Relaxed structures: Pm-3n Mo3Ge(110) on Pna21 BeSiN2(010)

2 cells of Mo3Ge(110) on 3 of BeSiN2(010), with [001] along [100]; the film is strained by +0.8% and +0.5% in the plane and −0.3% along its normal. The learned potential PET-MAD placed the film on the substrate, for up to three pairs of terminations. DFT then relaxed up to 6 Å on each side of the interface, with the rest of the substrate held and the rest of the film rigid, and the same atoms of each slab alone.

The interface (36 Be, 16 Ge, 48 Mo, 72 N and 36 Si atoms), relaxed in r2SCAN+rVV10:
208
Lattice="0 4.9695 0 -14.0166 0 0 0 0 43.2" pbc="T T F"
N -13.432 2.895 6.509
N -8.76 2.895 6.509
N -4.087 2.895 6.509
N -11.046 4.52 6.575
N -6.373 4.52 6.575
N -1.701 4.52 6.575
Si -11.831 3.055 6.737
Si -7.159 3.055 6.737
Si -2.487 3.055 6.737
Be -9.44 4.339 6.731
Be -4.768 4.339 6.731
Be -0.096 4.339 6.731
Be -14.013 2.042 7.849
Be -9.341 2.042 7.849
Be -4.668 2.042 7.849
N -13.422 0.374 7.949
Si -11.676 0.424 7.921
N -8.75 0.374 7.949
Si -7.004 0.424 7.921
N -4.078 0.374 7.949
Si -2.332 0.424 7.921
N -11.097 2.042 7.898
N -6.425 2.042 7.898
N -1.753 2.042 7.898
N -13.448 2.905 9.401
Be -11.687 2.905 9.422
N -8.776 2.905 9.401
Be -7.014 2.905 9.422
N -4.103 2.905 9.401
Be -2.342 2.905 9.422
Si -14.013 4.543 9.392
Si -9.341 4.543 9.392
Si -4.669 4.543 9.392
N -11.092 4.585 9.366
N -6.42 4.585 9.366
N -1.748 4.585 9.366
N -13.452 0.425 10.794
Be -11.679 0.41 10.807
N -8.78 0.425 10.794
Be -7.007 0.41 10.807
N -4.108 0.425 10.794
Be -2.335 0.41 10.807
Si -14.014 2.063 10.808
N -11.09 2.091 10.825
Si -9.342 2.063 10.808
N -6.418 2.091 10.825
Si -4.669 2.063 10.808
N -1.746 2.091 10.825
N -13.426 2.878 12.226
Si -11.678 2.907 12.243
N -8.754 2.878 12.226
Si -7.006 2.907 12.243
N -4.082 2.878 12.226
Si -2.333 2.907 12.243
Be -14.015 4.559 12.244
Be -9.343 4.559 12.244
Be -4.671 4.559 12.244
N -11.116 4.547 12.261
N -6.444 4.547 12.261
N -1.772 4.547 12.261
N -13.426 0.394 13.694
Si -11.678 0.422 13.677
N -8.754 0.394 13.694
Si -7.006 0.422 13.677
N -4.082 0.394 13.694
Si -2.333 0.422 13.677
Be -14.015 2.075 13.676
N -11.116 2.062 13.659
Be -9.343 2.075 13.676
N -6.444 2.062 13.659
Be -4.671 2.075 13.676
N -1.772 2.062 13.659
N -13.452 2.907 15.13
Be -11.679 2.895 15.114
N -8.78 2.907 15.13
Be -7.007 2.895 15.114
N -4.108 2.907 15.13
Be -2.335 2.895 15.114
Si -14.014 4.548 15.112
Si -9.342 4.548 15.112
Si -4.669 4.548 15.112
N -11.09 4.576 15.095
N -6.418 4.576 15.095
N -1.746 4.576 15.095
N -13.452 0.422 16.529
Be -11.679 0.41 16.545
N -8.78 0.422 16.529
Be -7.007 0.41 16.545
N -4.108 0.422 16.529
Be -2.335 0.41 16.545
Si -14.014 2.063 16.547
Si -9.342 2.063 16.547
Si -4.669 2.063 16.547
N -11.09 2.091 16.564
N -6.418 2.091 16.564
N -1.746 2.091 16.564
N -13.426 2.871 17.973
Si -11.678 2.92 17.974
N -8.755 2.891 17.971
Si -7.003 2.911 17.993
N -4.086 2.869 17.967
Si -2.339 2.892 17.972
Be -14.011 4.546 17.985
Be -4.673 4.549 17.978
N -1.764 4.528 17.969
N -11.116 4.562 17.999
Be -9.34 4.571 17.979
N -6.441 4.553 18.003
N -13.427 0.381 19.449
N -8.754 0.432 19.414
Si -7.002 0.436 19.418
N -4.079 0.364 19.421
Si -2.329 0.39 19.37
Si -11.683 0.451 19.405
Be -4.678 2.049 19.43
N -1.772 2.028 19.364
N -11.114 2.09 19.388
Be -9.339 2.109 19.435
N -6.447 2.074 19.417
Be -0.009 2.054 19.441
Be -2.345 2.836 20.816
Be -11.703 2.937 20.82
Si -4.674 4.499 20.836
N -1.73 4.492 20.776
N -11.086 4.628 20.844
Si -9.344 4.622 20.841
N -13.449 2.884 20.91
N -4.101 2.865 20.863
N -8.754 3.009 20.939
Si -13.996 4.513 20.885
N -6.413 4.594 20.854
Be -6.994 2.933 20.959
Be -2.413 0.432 21.939
Be -11.738 0.601 22.141
N -8.732 0.602 22.149
N -1.726 1.912 22.122
N -4.039 0.372 22.224
Be -7.027 0.584 22.158
N -11.105 2.151 22.175
N -13.38 0.386 22.277
N -6.372 2.069 22.339
Si -13.994 2.028 22.389
Si -4.633 2.077 22.393
Si -9.369 2.243 22.396
Mo -11.475 3.244 23.796
Mo -4.198 4.075 24.002
Mo -2.069 1.765 24.062
Mo -8.815 0.306 24.152
Mo -6.445 2.399 24.472
Mo -13.552 0.004 24.678
Mo -13.659 2.504 24.913
Mo -6.506 4.877 24.999
Mo -9.417 3.119 25.104
Mo -10.983 0.906 25.499
Mo -2.261 3.87 25.548
Mo -3.924 1.407 25.645
Ge -11.829 3.581 26.508
Ge -8.316 1.217 26.563
Ge -1.346 1.249 26.554
Ge -4.823 3.717 26.58
Mo -12.705 1.159 27.331
Mo -7.547 3.687 27.272
Mo -5.721 1.229 27.385
Mo -0.508 3.749 27.368
Mo -10.122 2.417 28.215
Mo -3.106 2.509 28.245
Mo -10.126 4.891 28.22
Mo -3.123 0.024 28.251
Mo -7.498 1.208 29.098
Mo -0.472 1.222 29.087
Mo -12.769 3.699 29.082
Mo -5.817 3.704 29.066
Ge -11.889 1.215 29.947
Ge -4.88 1.215 29.947
Ge -8.384 3.699 29.948
Ge -1.376 3.699 29.948
Mo -9.262 1.214 30.818
Mo -2.254 1.214 30.818
Mo -11.014 3.7 30.816
Mo -4.006 3.7 30.816
Mo -13.638 2.459 31.686
Mo -6.63 2.459 31.686
Mo -13.64 4.944 31.686
Mo -6.632 4.944 31.686
Mo -11.004 1.216 32.556
Mo -3.995 1.216 32.556
Mo -9.27 3.702 32.553
Mo -2.262 3.702 32.553
Ge -8.383 1.217 33.403
Ge -1.375 1.217 33.403
Ge -11.885 3.702 33.403
Ge -4.877 3.702 33.403
Mo -12.834 1.216 34.274
Mo -5.826 1.216 34.274
Mo -7.438 3.7 34.273
Mo -0.43 3.7 34.273
Mo -10.136 2.457 35.093
Mo -3.128 2.457 35.093
Mo -10.136 4.941 35.094
Mo -3.128 4.941 35.094
Mo -7.626 1.217 35.998
Mo -0.618 1.217 35.998
Mo -12.641 3.703 35.996
Mo -5.633 3.703 35.996
Ge -11.922 1.216 36.741
Ge -4.914 1.216 36.741
Ge -8.354 3.7 36.746
Ge -1.345 3.7 36.746

The strained slab of Pm-3n Mo3Ge(110) alone (16 Ge and 48 Mo atoms), relaxed in r2SCAN+rVV10:
64
Lattice="0 4.9695 0 -14.0166 0 0 0 0 25.92" pbc="T T F"
Mo -9.054 1.106 6.598
Mo -2.05 1.097 6.596
Mo -11.275 3.591 6.598
Mo -4.262 3.58 6.596
Mo -13.668 2.348 7.477
Mo -6.661 2.349 7.478
Mo -13.667 4.834 7.478
Mo -6.66 4.833 7.477
Mo -10.995 1.108 8.004
Mo -3.988 1.106 8.005
Mo -9.333 3.592 8.004
Mo -2.323 3.591 8.004
Ge -8.434 1.105 9.112
Ge -1.425 1.109 9.111
Ge -11.894 3.59 9.112
Ge -4.886 3.594 9.111
Mo -12.732 1.106 9.889
Mo -5.725 1.108 9.889
Mo -7.596 3.59 9.889
Mo -0.587 3.593 9.889
Mo -10.164 2.348 10.78
Mo -3.155 2.35 10.78
Mo -10.164 4.832 10.78
Mo -3.156 4.834 10.78
Mo -7.503 1.106 11.643
Mo -0.495 1.106 11.643
Mo -12.825 3.591 11.642
Mo -5.817 3.591 11.642
Ge -11.916 1.107 12.497
Ge -4.907 1.107 12.497
Ge -8.411 3.591 12.498
Ge -1.403 3.591 12.498
Mo -9.289 1.106 13.368
Mo -2.28 1.106 13.368
Mo -11.041 3.591 13.366
Mo -4.033 3.591 13.366
Mo -13.665 2.35 14.236
Mo -6.657 2.35 14.236
Mo -13.667 4.835 14.237
Mo -6.659 4.835 14.237
Mo -11.031 1.107 15.106
Mo -4.022 1.107 15.106
Mo -9.297 3.594 15.104
Mo -2.289 3.594 15.104
Ge -8.41 1.109 15.953
Ge -1.401 1.109 15.953
Ge -11.912 3.594 15.953
Ge -4.904 3.594 15.953
Mo -12.861 1.107 16.824
Mo -5.853 1.107 16.824
Mo -7.465 3.592 16.824
Mo -0.456 3.592 16.824
Mo -10.163 2.349 17.644
Mo -3.155 2.349 17.644
Mo -10.163 4.832 17.645
Mo -3.155 4.832 17.645
Mo -7.653 1.108 18.549
Mo -0.645 1.108 18.549
Mo -12.668 3.594 18.546
Mo -5.66 3.594 18.546
Ge -11.949 1.107 19.291
Ge -4.941 1.107 19.291
Ge -8.38 3.591 19.297
Ge -1.372 3.591 19.297

The interface (36 Be, 16 Ge, 48 Mo, 72 N and 36 Si atoms), relaxed in r2SCAN+rVV10:
208
Lattice="0 4.9695 0 -14.0166 0 0 0 0 43.2" pbc="T T F"
N -11.029 2.101 6.509
N -6.357 2.101 6.509
N -1.684 2.101 6.509
N -13.398 0.455 6.573
N -8.725 0.455 6.573
N -4.053 0.455 6.573
Be -9.466 1.942 6.717
Be -4.794 1.942 6.717
Be -0.122 1.942 6.717
Si -11.762 0.672 6.762
Si -7.089 0.672 6.762
Si -2.417 0.672 6.762
Be -11.666 2.931 7.862
Be -6.993 2.931 7.862
Be -2.321 2.931 7.862
Si -14.007 4.538 7.915
Si -9.334 4.538 7.915
Si -4.662 4.538 7.915
N -11.081 4.565 7.904
N -6.409 4.565 7.904
N -1.736 4.565 7.904
N -13.445 2.904 7.953
N -8.773 2.904 7.953
N -4.101 2.904 7.953
N -13.457 0.411 9.363
Be -11.682 0.413 9.422
N -8.784 0.411 9.363
Be -7.01 0.413 9.422
N -4.112 0.411 9.363
Be -2.338 0.413 9.422
Si -14.013 2.058 9.388
N -11.086 2.089 9.401
Si -9.341 2.058 9.388
N -6.414 2.089 9.401
Si -4.669 2.058 9.388
N -1.741 2.089 9.401
N -13.423 2.878 10.794
Si -11.678 2.907 10.809
N -8.751 2.878 10.794
Si -7.006 2.907 10.809
N -4.079 2.878 10.794
Si -2.333 2.907 10.809
N -11.116 4.547 10.827
N -6.444 4.547 10.827
N -1.772 4.547 10.827
Be -14.015 4.559 10.81
Be -9.343 4.559 10.81
Be -4.671 4.559 10.81
Si -11.678 0.422 12.243
Si -7.006 0.422 12.243
Si -2.333 0.422 12.243
Be -14.015 2.075 12.242
N -11.116 2.062 12.225
Be -9.343 2.075 12.242
N -6.444 2.062 12.225
Be -4.671 2.075 12.242
N -1.772 2.062 12.225
N -13.426 0.394 12.26
N -8.754 0.394 12.26
N -4.082 0.394 12.26
N -13.452 2.907 13.696
Be -11.679 2.895 13.679
N -8.78 2.907 13.696
Be -7.007 2.895 13.679
N -4.108 2.907 13.696
Be -2.335 2.895 13.679
Si -14.014 4.548 13.678
Si -9.342 4.548 13.678
Si -4.669 4.548 13.678
N -11.09 4.576 13.661
N -6.418 4.576 13.661
N -1.746 4.576 13.661
N -13.452 0.422 15.095
Be -11.679 0.41 15.111
N -8.78 0.422 15.095
Be -7.007 0.41 15.111
N -4.108 0.422 15.095
Be -2.335 0.41 15.111
Si -14.014 2.063 15.112
N -11.09 2.091 15.13
Si -9.342 2.063 15.112
N -6.418 2.091 15.13
Si -4.669 2.063 15.112
N -1.746 2.091 15.13
N -13.426 2.878 16.53
Si -11.678 2.907 16.548
N -8.754 2.878 16.53
Si -7.006 2.907 16.548
N -4.082 2.878 16.53
Si -2.333 2.907 16.548
Be -14.015 4.559 16.549
Be -9.343 4.559 16.549
Be -4.671 4.559 16.549
N -11.116 4.547 16.566
N -6.444 4.547 16.566
N -1.772 4.547 16.566
N -13.432 0.417 17.998
Si -11.682 0.429 17.976
N -8.757 0.381 17.986
Si -7.007 0.411 17.978
N -4.076 0.387 17.989
Si -2.325 0.429 17.998
N -6.439 2.048 17.954
N -11.116 2.065 17.959
Be -9.345 2.059 17.971
Be -4.669 2.061 17.978
N -1.779 2.077 17.984
Be -0.009 2.096 17.979
N -13.472 2.94 19.408
Be -11.692 2.913 19.402
N -8.778 2.874 19.417
Be -7.006 2.862 19.4
Si -9.347 4.514 19.392
N -6.41 4.533 19.364
Si -4.671 4.523 19.385
N -11.097 4.579 19.383
N -1.748 4.612 19.443
Si -0.002 4.587 19.423
N -4.107 2.888 19.453
Be -2.338 2.926 19.487
N -8.745 0.376 20.797
N -4.083 0.409 20.805
Si -9.347 1.998 20.82
N -6.434 1.985 20.834
N -11.082 2.093 20.825
Si -0.021 2.132 20.846
Be -6.993 0.343 20.854
N -13.471 0.498 20.852
Be -11.675 0.453 20.86
Si -4.697 2.027 20.853
Be -2.328 0.47 20.977
N -1.757 2.157 20.992
Be -4.769 4.48 22.019
N -13.342 3.109 22.085
Be -9.329 4.439 22.123
N -6.39 4.405 22.143
N -8.793 2.82 22.232
Si -7.081 2.839 22.215
N -10.977 4.617 22.183
Be -0.142 4.613 22.164
N -4.111 2.811 22.314
Si -11.556 3 22.25
Si -2.317 2.97 22.513
N -1.821 4.645 22.471
Mo -10.756 0.729 23.928
Mo -3.748 1.15 23.905
Mo -5.589 3.49 23.978
Mo -13.221 2.908 24.089
Mo -8.315 2.272 24.607
Mo -1.355 4.649 24.764
Mo -1.421 2.236 24.933
Mo -8.315 4.773 24.857
Mo -12.674 0.848 25.499
Mo -5.622 1.006 25.518
Mo -11.026 3.388 25.463
Mo -3.952 3.512 25.689
Ge -3.1 0.95 26.535
Ge -10.087 0.979 26.479
Ge -6.607 3.427 26.465
Ge -13.576 3.43 26.608
Mo -7.427 0.966 27.309
Mo -9.254 3.442 27.28
Mo -0.423 0.916 27.364
Mo -2.199 3.438 27.393
Mo -11.821 2.153 28.227
Mo -4.835 2.202 28.224
Mo -11.815 4.656 28.222
Mo -4.848 4.688 28.218
Mo -9.18 0.948 29.056
Mo -2.183 0.939 29.095
Mo -7.472 3.426 29.056
Mo -0.456 3.42 29.117
Ge -13.583 0.943 29.942
Ge -6.574 0.943 29.942
Ge -10.078 3.427 29.944
Ge -3.07 3.427 29.944
Mo -10.956 0.942 30.814
Mo -3.947 0.942 30.814
Mo -12.708 3.427 30.811
Mo -5.7 3.427 30.811
Mo -8.324 2.187 31.682
Mo -1.316 2.187 31.682
Mo -8.325 4.671 31.682
Mo -1.317 4.671 31.682
Mo -10.964 3.43 32.549
Mo -3.956 3.43 32.549
Mo -12.698 0.944 32.551
Mo -5.689 0.944 32.551
Ge -10.077 0.945 33.398
Ge -3.068 0.945 33.398
Ge -13.579 3.43 33.399
Ge -6.571 3.43 33.399
Mo -7.52 0.943 34.27
Mo -0.511 0.943 34.27
Mo -9.132 3.428 34.269
Mo -2.123 3.428 34.269
Mo -11.83 2.185 35.089
Mo -4.822 2.185 35.089
Mo -11.83 4.669 35.09
Mo -4.822 4.669 35.09
Mo -9.32 0.944 35.994
Mo -2.312 0.944 35.994
Mo -7.327 3.43 35.992
Mo -0.319 3.43 35.992
Ge -13.616 0.944 36.737
Ge -6.608 0.944 36.737
Ge -10.047 3.427 36.742
Ge -3.039 3.427 36.742

The interface (36 Be, 16 Ge, 48 Mo, 72 N and 36 Si atoms), relaxed in r2SCAN+rVV10:
208
Lattice="0 4.9695 0 -14.0166 0 0 0 0 44.8" pbc="T T F"
N -13.432 2.895 7.168
N -8.76 2.895 7.168
N -4.087 2.895 7.168
N -11.046 4.52 7.235
N -6.373 4.52 7.235
N -1.701 4.52 7.235
Si -11.831 3.055 7.397
Si -7.159 3.055 7.397
Si -2.487 3.055 7.397
Be -9.44 4.339 7.39
Be -4.768 4.339 7.39
Be -0.096 4.339 7.39
Be -14.013 2.042 8.508
Be -9.341 2.042 8.508
Be -4.668 2.042 8.508
N -13.422 0.374 8.609
Si -11.676 0.424 8.58
N -8.75 0.374 8.609
Si -7.004 0.424 8.58
N -4.078 0.374 8.609
Si -2.332 0.424 8.58
N -11.097 2.042 8.557
N -6.425 2.042 8.557
N -1.753 2.042 8.557
N -11.092 4.585 10.025
N -6.42 4.585 10.025
N -1.748 4.585 10.025
N -13.448 2.905 10.06
Be -11.687 2.905 10.082
N -8.776 2.905 10.06
Be -7.014 2.905 10.082
N -4.103 2.905 10.06
Be -2.342 2.905 10.082
Si -14.013 4.543 10.051
Si -9.341 4.543 10.051
Si -4.669 4.543 10.051
N -13.452 0.425 11.454
Be -11.679 0.41 11.466
N -8.78 0.425 11.454
Be -7.007 0.41 11.466
N -4.108 0.425 11.454
Be -2.335 0.41 11.466
Si -14.014 2.063 11.467
N -11.09 2.091 11.484
Si -9.342 2.063 11.467
N -6.418 2.091 11.484
Si -4.669 2.063 11.467
N -1.746 2.091 11.484
N -13.426 2.878 12.885
Si -11.678 2.907 12.903
N -8.754 2.878 12.885
Si -7.006 2.907 12.903
N -4.082 2.878 12.885
Si -2.333 2.907 12.903
N -11.116 4.547 12.92
N -6.444 4.547 12.92
N -1.772 4.547 12.92
Be -14.015 4.559 12.904
Be -9.343 4.559 12.904
Be -4.671 4.559 12.904
Si -11.678 0.422 14.337
Si -7.006 0.422 14.337
Si -2.333 0.422 14.337
Be -14.015 2.075 14.335
N -11.116 2.062 14.319
Be -9.343 2.075 14.335
N -6.444 2.062 14.319
Be -4.671 2.075 14.335
N -1.772 2.062 14.319
N -13.426 0.394 14.354
N -8.754 0.394 14.354
N -4.082 0.394 14.354
N -13.452 2.907 15.79
Be -11.679 2.895 15.773
N -8.78 2.907 15.79
Be -7.007 2.895 15.773
N -4.108 2.907 15.79
Be -2.335 2.895 15.773
Si -14.014 4.548 15.772
Si -9.342 4.548 15.772
Si -4.669 4.548 15.772
N -11.09 4.576 15.755
N -6.418 4.576 15.755
N -1.746 4.576 15.755
N -13.452 0.422 17.188
Be -11.679 0.41 17.205
N -8.78 0.422 17.188
Be -7.007 0.41 17.205
N -4.108 0.422 17.188
Be -2.335 0.41 17.205
Si -14.014 2.063 17.206
N -11.09 2.091 17.223
Si -9.342 2.063 17.206
N -6.418 2.091 17.223
Si -4.669 2.063 17.206
N -1.746 2.091 17.223
N -13.428 2.886 18.613
Si -11.68 2.916 18.635
N -8.746 2.897 18.61
N -4.09 2.863 18.649
Si -2.343 2.897 18.64
N -1.777 4.538 18.648
Be -9.338 4.57 18.624
Be -0.003 4.557 18.635
Si -6.996 2.909 18.651
Be -4.67 4.547 18.662
N -11.116 4.556 18.655
N -6.433 4.55 18.655
N -8.748 0.43 20.036
N -11.104 2.079 20.046
Be -9.335 2.11 20.038
Be -0.007 2.069 20.045
N -13.432 0.405 20.087
Si -11.682 0.444 20.061
Si -6.993 0.435 20.056
N -4.088 0.355 20.135
Si -2.346 0.403 20.061
N -1.785 2.046 20.052
N -6.441 2.079 20.093
Be -4.672 2.047 20.158
N -13.419 2.916 21.423
Be -2.342 2.849 21.517
Be -11.688 2.929 21.52
N -8.8 2.995 21.483
N -1.746 4.54 21.472
Si 0 4.53 21.498
N -11.09 4.613 21.503
Si -9.344 4.623 21.466
N -6.404 4.589 21.5
Be -7.026 2.938 21.601
Si -4.65 4.507 21.595
N -4.1 2.86 21.675
N -8.691 0.637 22.726
Be -7.033 0.632 22.659
Be -11.742 0.541 22.818
Be -2.404 0.464 22.79
Si -9.516 2.149 22.843
N -13.414 0.367 22.937
N -1.607 1.986 22.895
Si -13.829 2.115 22.909
N -4.053 0.382 22.974
N -11.213 2.077 22.958
N -6.415 2.11 23.108
Si -4.641 1.995 23.193
Ge -1.895 3.333 24.283
Ge -8.843 3.637 24.509
Mo -0.826 0.71 24.767
Mo -13.011 3.486 24.849
Mo -8.021 1.108 24.855
Mo -6.096 3.366 24.912
Mo -3.649 4.803 25.664
Mo -3.668 2.23 25.777
Mo -10.636 2.188 25.863
Mo -10.592 4.721 25.979
Mo -13.204 0.941 26.59
Mo -6.205 0.923 26.568
Mo -0.829 3.395 26.591
Mo -7.805 3.41 26.724
Ge -1.826 0.929 27.418
Ge -8.784 0.973 27.506
Ge -12.358 3.448 27.528
Ge -5.273 3.459 27.507
Mo -2.666 3.445 28.343
Mo -11.462 0.995 28.399
Mo -4.434 0.954 28.369
Mo -9.691 3.451 28.391
Mo -7.045 2.211 29.243
Mo -0.078 2.195 29.229
Mo -0.065 4.691 29.226
Mo -7.05 4.701 29.253
Mo -9.689 0.963 30.091
Mo -2.681 0.963 30.091
Mo -11.439 3.45 30.088
Mo -4.43 3.45 30.088
Ge -12.317 0.965 30.958
Ge -5.309 0.965 30.958
Ge -8.813 3.449 30.959
Ge -1.805 3.449 30.959
Mo -7.935 0.964 31.829
Mo -0.927 0.964 31.829
Mo -13.191 3.449 31.827
Mo -6.183 3.449 31.827
Mo -10.556 2.212 32.689
Mo -3.548 2.212 32.689
Mo -10.555 4.686 32.689
Mo -3.547 4.686 32.689
Mo -13.194 0.965 33.545
Mo -6.186 0.965 33.545
Mo -7.95 3.452 33.584
Mo -0.941 3.452 33.584
Ge -8.807 0.967 34.367
Ge -1.798 0.967 34.367
Ge -12.289 3.451 34.379
Ge -5.281 3.451 34.379
Mo -11.359 0.963 35.276
Mo -4.351 0.963 35.276
Mo -9.713 3.448 35.433
Mo -2.705 3.448 35.433
Mo -7.031 2.18 36.037
Mo -0.022 2.18 36.037
Mo -7.036 4.721 36.038
Mo -0.028 4.721 36.038
Mo -9.59 0.95 36.867
Mo -2.582 0.95 36.867
Mo -11.694 3.444 36.949
Mo -4.686 3.444 36.949
Ge -12.264 0.958 37.757
Ge -5.256 0.958 37.757

The strained slab of Pm-3n Mo3Ge(110) alone (16 Ge and 48 Mo atoms), relaxed in r2SCAN+rVV10:
64
Lattice="0 4.9695 0 -14.0166 0 0 0 0 26.88" pbc="T T F"
Ge -8.662 3.515 6.642
Ge -1.654 3.515 6.642
Mo -8.1 1.03 7.421
Mo -1.092 1.03 7.421
Mo -13.05 3.514 7.49
Mo -6.041 3.514 7.49
Mo -10.441 2.3 8.351
Mo -3.433 2.301 8.351
Mo -10.441 4.729 8.351
Mo -3.433 4.729 8.351
Mo -13.118 1.03 8.918
Mo -6.11 1.03 8.918
Mo -7.763 3.515 9.123
Mo -0.755 3.515 9.123
Ge -8.694 1.03 10.007
Ge -1.686 1.03 10.007
Ge -12.231 3.515 10.004
Ge -5.223 3.515 10.004
Mo -11.39 1.03 10.823
Mo -4.381 1.03 10.823
Mo -9.6 3.515 10.871
Mo -2.592 3.515 10.871
Mo -13.987 2.268 11.716
Mo -6.979 2.268 11.716
Mo -13.987 4.762 11.716
Mo -6.979 4.762 11.716
Mo -9.626 1.029 12.572
Mo -2.617 1.029 12.572
Mo -11.375 3.516 12.569
Mo -4.367 3.516 12.569
Ge -12.253 1.031 13.439
Ge -5.245 1.031 13.439
Ge -8.75 3.515 13.44
Ge -1.741 3.515 13.44
Mo -7.872 1.03 14.31
Mo -0.864 1.03 14.31
Mo -13.128 3.515 14.308
Mo -6.12 3.515 14.308
Mo -10.493 2.278 15.17
Mo -3.485 2.278 15.17
Mo -10.492 4.752 15.17
Mo -3.483 4.752 15.17
Mo -13.131 1.031 16.026
Mo -6.123 1.031 16.026
Mo -7.886 3.518 16.065
Mo -0.878 3.518 16.065
Ge -8.743 1.033 16.848
Ge -1.735 1.033 16.848
Ge -12.226 3.517 16.86
Ge -5.217 3.517 16.86
Mo -11.296 1.029 17.757
Mo -4.287 1.029 17.757
Mo -9.65 3.514 17.914
Mo -2.641 3.514 17.914
Mo -13.976 2.246 18.518
Mo -6.967 2.246 18.518
Mo -13.981 4.787 18.519
Mo -6.973 4.787 18.519
Mo -9.527 1.016 19.348
Mo -2.519 1.016 19.348
Mo -11.631 3.51 19.429
Mo -4.623 3.51 19.429
Ge -12.201 1.024 20.238
Ge -5.192 1.024 20.238
